Relaxed structures: GaAs/Zn0.8125Cd0.1875Se on Ge(110)

Each layer is strained to the substrate's lattice, and an alloy is one quasirandom cell.

A superlattice of the two layers (As32Cd6Ga32Se32Zn26), relaxed in r2SCAN:
128
Lattice="7.9903 0 0 0 11.3 0 0 0 32.4071" pbc="T T T"
As 1.982 4.282 0.977
As 1.988 9.892 1.011
As 5.994 9.919 0.978
As 5.986 4.367 1.102
Ga 0.011 5.691 1.1
Ga 3.962 5.691 1.117
Ga 0.007 11.281 1.084
Ga 3.979 11.278 1.103
As 3.992 1.494 3.018
As 7.986 1.504 2.998
Ga 1.996 2.915 3.001
Ga 5.987 2.916 3.046
As 0.004 7.169 3.034
Ga 1.996 8.573 3.049
Ga 5.988 8.567 3.008
As 3.983 7.162 3.052
Ga 3.996 0.09 5.024
Ga 7.985 0.09 5.007
As 1.995 4.314 5.013
As 5.99 4.314 5.047
Ga 3.993 5.727 5.03
Ga 7.987 5.728 5.017
As 1.995 9.986 5.036
As 5.99 9.972 5.015
As 3.995 1.5 7.019
As 7.987 1.496 7.012
Ga 1.994 2.907 7.015
Ga 5.993 2.909 7.039
As 3.992 7.148 7.017
As 7.989 7.145 7.012
Ga 1.994 8.56 7.022
Ga 5.992 8.559 7.013
Ga 3.994 0.082 9.009
Ga 7.989 0.083 9.009
As 1.996 4.322 9.013
As 5.992 4.327 9.025
Ga 0 5.736 9.012
Ga 3.993 5.735 9.011
As 1.996 9.971 9.019
As 5.992 9.971 9.013
As 3.995 1.497 10.999
As 7.989 1.494 11.007
Ga 1.996 2.908 11.012
Ga 5.994 2.909 11.014
As 0 7.146 11.008
As 3.994 7.149 11
Ga 1.996 8.559 11.014
Ga 5.994 8.559 11.012
Ga 0.001 0.093 13.014
Ga 3.995 0.094 12.997
As 1.998 4.33 13.011
As 5.993 4.332 13.004
Ga 0 5.745 13.014
Ga 3.995 5.745 12.997
As 1.998 9.98 13.008
As 5.993 9.979 13.01
Ga 1.999 2.838 14.941
Ga 5.994 2.838 14.928
Ga 1.999 8.49 14.938
Ga 5.993 8.49 14.944
As 0 1.46 15.03
As 3.997 1.456 15.008
As 0.002 7.111 15.032
As 3.995 7.105 15.011
Zn 3.996 0.007 16.929
Zn 3.997 5.648 16.927
Zn 0.002 0.014 16.959
Se 1.995 4.199 17.028
Se 6.005 4.206 16.989
Zn 0.009 5.656 16.952
Se 1.993 9.866 17.009
Se 6.002 9.859 17.023
Se 3.997 1.416 18.933
Se 3.997 7.079 18.909
Zn 1.96 2.748 19.023
Zn 6.037 2.742 18.956
Se 0.014 6.954 19.034
Zn 1.966 8.404 18.986
Zn 6.036 8.4 19.012
Se 0.004 1.28 19.063
Se 6.09 4.155 20.93
Se 1.897 4.047 21.106
Zn 0.028 5.609 21.086
Cd 3.96 5.638 21.081
Se 1.912 9.656 21.077
Se 6.096 9.685 21.096
Zn 0.025 11.179 21.086
Cd 3.992 11.221 21.069
Cd 6.036 2.786 23.143
Se 0.098 1.189 23.153
Zn 1.958 2.751 23.186
Se 0.001 6.94 23.161
Zn 1.964 8.399 23.18
Zn 6.029 8.404 23.186
Se 3.899 1.314 23.263
Se 3.997 7.058 23.267
Se 1.982 4.163 25.2
Zn 0.024 5.613 25.219
Zn 3.967 5.601 25.226
Se 1.984 9.782 25.21
Se 6.004 9.811 25.202
Zn 0.015 11.202 25.219
Zn 3.977 11.189 25.226
Se 6.001 4.262 25.289
Se 3.996 1.404 27.146
Se 0.004 1.281 27.243
Zn 6.033 2.744 27.189
Zn 1.962 2.754 27.216
Se 3.989 7.078 27.161
Zn 1.967 8.406 27.22
Zn 6.032 8.403 27.214
Se 0.016 6.964 27.253
Se 6.09 4.129 29.177
Se 1.894 4.031 29.306
Zn 0.024 5.589 29.294
Cd 3.961 5.613 29.32
Se 1.911 9.659 29.303
Se 6.095 9.681 29.299
Zn 0.022 11.174 29.273
Cd 3.994 11.216 29.293
Se 0.095 1.215 31.347
Se 7.987 6.966 31.367
Zn 6.033 8.478 31.448
Se 3.896 1.353 31.479
Zn 1.945 2.826 31.454
Cd 6.043 2.856 31.452
Se 3.993 7.093 31.489
Zn 1.953 8.476 31.461
